Relaxed structures: Fm-3m Al(111) on Pnma IrGe(001)

12 cells of Al(111) on 4 of IrGe(001), with [10-1] along [100]; the film is strained by −1.2% and −2.8% in the plane and +1.8% along its normal. The learned potential PET-MAD placed the film on the substrate, for up to three pairs of terminations. DFT then relaxed up to 6 Å on each side of the interface, with the rest of the substrate held and the rest of the film rigid, and the same atoms of each slab alone.

The interface (Al72Ge32Ir32), relaxed in r2SCAN+rVV10:
136
Lattice="0 5.5598 0 -14.2032 0 0 0 0 38.4" pbc="T T F"
Ge -13.314 1.665 6.745
Ge -9.763 1.665 6.745
Ge -6.212 1.665 6.745
Ge -2.662 1.665 6.745
Ir -11.542 0.021 7.451
Ir -7.991 0.021 7.451
Ir -4.441 0.021 7.451
Ir -0.89 0.021 7.451
Ir -11.54 2.823 7.887
Ir -7.989 2.823 7.887
Ir -4.438 2.823 7.887
Ir -0.887 2.823 7.887
Ge -13.316 4.479 8.712
Ge -9.765 4.479 8.712
Ge -6.214 4.479 8.712
Ge -2.663 4.479 8.712
Ge -11.54 1.095 9.685
Ge -7.99 1.095 9.685
Ge -4.439 1.095 9.685
Ge -0.888 1.095 9.685
Ir -13.317 2.783 10.496
Ir -9.766 2.783 10.496
Ir -6.216 2.783 10.496
Ir -2.665 2.783 10.496
Ir -13.316 0.006 11.014
Ir -9.765 0.006 11.014
Ir -6.215 0.006 11.014
Ir -2.664 0.006 11.014
Ge -11.54 3.842 11.846
Ge -7.989 3.842 11.846
Ge -4.439 3.842 11.846
Ge -0.888 3.842 11.846
Ge -13.316 1.717 12.819
Ge -9.765 1.717 12.819
Ge -6.214 1.717 12.819
Ge -2.663 1.717 12.819
Ir -7.988 0.016 13.622
Ir -0.88 5.557 13.647
Ir -11.566 5.546 13.682
Ir -4.421 5.549 13.676
Ir -11.543 2.749 14.139
Ir -4.436 2.752 14.14
Ir -7.988 2.801 14.154
Ir -0.888 2.773 14.164
Ge -9.763 4.486 14.911
Ge -6.215 4.484 14.918
Ge -2.649 4.461 14.949
Ge -13.329 4.451 14.964
Ge -0.874 1.14 15.945
Ge -7.985 1.158 15.903
Ge -11.537 0.944 15.996
Ge -4.443 0.948 15.991
Ir -13.109 2.709 16.708
Ir -2.869 2.719 16.694
Ir -9.954 2.773 16.658
Ir -6.015 2.775 16.673
Ir -9.53 0.058 17.488
Ir -6.443 0.057 17.499
Ir -13.567 5.521 17.54
Ir -2.408 5.535 17.515
Ge -0.89 3.513 17.838
Ge -7.989 3.617 17.786
Ge -11.519 4.21 17.873
Ge -4.439 4.222 17.877
Al -12.866 1.782 19.134
Al -3.057 1.828 19.081
Al -10.188 1.982 19.065
Al -5.854 1.987 19.07
Al -8.004 0.48 19.52
Al -0.894 0.272 19.61
Al -12.873 4.49 20.046
Al -5.808 4.724 19.991
Al -10.282 4.91 20.037
Al -3.127 4.501 20.076
Al -0.85 2.914 20.299
Al -8.105 3.19 20.294
Al -4.585 1.359 21.495
Al -9.352 1.339 22.032
Al -14.084 1.316 22.224
Al -11.744 2.72 22.254
Al -11.723 5.527 22.291
Al -7.006 5.537 22.276
Al -2.277 0.048 22.351
Al -2.379 2.756 22.411
Al -14.131 4.149 22.446
Al -4.62 4.199 22.406
Al -6.854 2.691 22.46
Al -9.361 4.093 22.467
Al -10.984 1.352 24.699
Al -6.249 1.352 24.699
Al -1.515 1.352 24.699
Al -13.351 2.742 24.699
Al -8.617 2.742 24.699
Al -3.882 2.742 24.699
Al -10.984 4.132 24.699
Al -6.249 4.132 24.699
Al -1.515 4.132 24.699
Al -13.351 5.522 24.699
Al -8.617 5.522 24.699
Al -3.882 5.522 24.699
Al -12.562 1.352 27.036
Al -7.828 1.352 27.036
Al -3.093 1.352 27.036
Al -10.195 2.742 27.036
Al -5.46 2.742 27.036
Al -0.726 2.742 27.036
Al -12.562 4.132 27.036
Al -7.828 4.132 27.036
Al -3.093 4.132 27.036
Al -10.195 5.522 27.036
Al -5.46 5.522 27.036
Al -0.726 5.522 27.036
Al -14.149 1.35 29.366
Al -9.414 1.35 29.366
Al -4.68 1.35 29.366
Al -11.781 2.74 29.366
Al -7.047 2.74 29.366
Al -2.313 2.74 29.366
Al -14.149 4.13 29.366
Al -9.414 4.13 29.366
Al -4.68 4.13 29.366
Al -11.781 5.52 29.366
Al -7.047 5.52 29.366
Al -2.313 5.52 29.366
Al -11.002 1.354 31.721
Al -6.268 1.354 31.721
Al -1.533 1.354 31.721
Al -13.369 2.744 31.721
Al -8.635 2.744 31.721
Al -3.901 2.744 31.721
Al -11.002 4.133 31.721
Al -6.268 4.133 31.721
Al -1.533 4.133 31.721
Al -13.369 5.523 31.721
Al -8.635 5.523 31.721
Al -3.901 5.523 31.721

The strained slab of Fm-3m Al(111) alone (Al72), relaxed in r2SCAN+rVV10:
72
Lattice="0 5.5598 0 -14.2032 0 0 0 0 25.6" pbc="T T F"
Al -7.799 1.362 6.95
Al -7.8 4.141 6.946
Al -12.533 1.361 6.951
Al -3.065 1.361 6.951
Al -10.167 2.752 6.951
Al -5.432 2.752 6.95
Al -0.697 2.753 6.95
Al -12.532 4.142 6.951
Al -3.065 4.14 6.951
Al -10.166 5.53 6.951
Al -5.433 5.531 6.951
Al -0.698 5.53 6.951
Al -14.12 1.371 9.299
Al -9.385 1.371 9.299
Al -4.652 1.369 9.299
Al -11.753 2.761 9.3
Al -7.018 2.761 9.299
Al -2.284 2.76 9.299
Al -14.12 4.15 9.299
Al -9.385 4.15 9.299
Al -4.651 4.15 9.299
Al -11.753 5.54 9.3
Al -7.018 5.541 9.299
Al -2.284 5.541 9.298
Al -10.982 1.375 11.632
Al -6.248 1.375 11.632
Al -1.513 1.375 11.632
Al -13.349 2.765 11.632
Al -8.615 2.765 11.632
Al -3.88 2.765 11.632
Al -10.982 4.155 11.632
Al -6.248 4.155 11.632
Al -1.513 4.155 11.632
Al -13.349 5.545 11.632
Al -8.615 5.545 11.632
Al -3.88 5.545 11.632
Al -12.56 1.375 13.969
Al -7.826 1.375 13.969
Al -3.091 1.375 13.969
Al -10.193 2.765 13.969
Al -5.459 2.765 13.969
Al -0.724 2.765 13.969
Al -12.56 4.155 13.969
Al -7.826 4.155 13.969
Al -3.091 4.155 13.969
Al -10.193 5.545 13.969
Al -5.459 5.545 13.969
Al -0.724 5.545 13.969
Al -14.147 1.373 16.299
Al -9.412 1.373 16.299
Al -4.678 1.373 16.299
Al -11.78 2.763 16.299
Al -7.045 2.763 16.299
Al -2.311 2.763 16.299
Al -14.147 4.153 16.299
Al -9.412 4.153 16.299
Al -4.678 4.153 16.299
Al -11.78 5.543 16.299
Al -7.045 5.543 16.299
Al -2.311 5.543 16.299
Al -11 1.377 18.654
Al -6.266 1.377 18.654
Al -1.532 1.377 18.654
Al -13.368 2.767 18.654
Al -8.633 2.767 18.654
Al -3.899 2.767 18.654
Al -11 4.157 18.654
Al -6.266 4.157 18.654
Al -1.532 4.157 18.654
Al -13.368 5.546 18.654
Al -8.633 5.546 18.654
Al -3.899 5.546 18.654
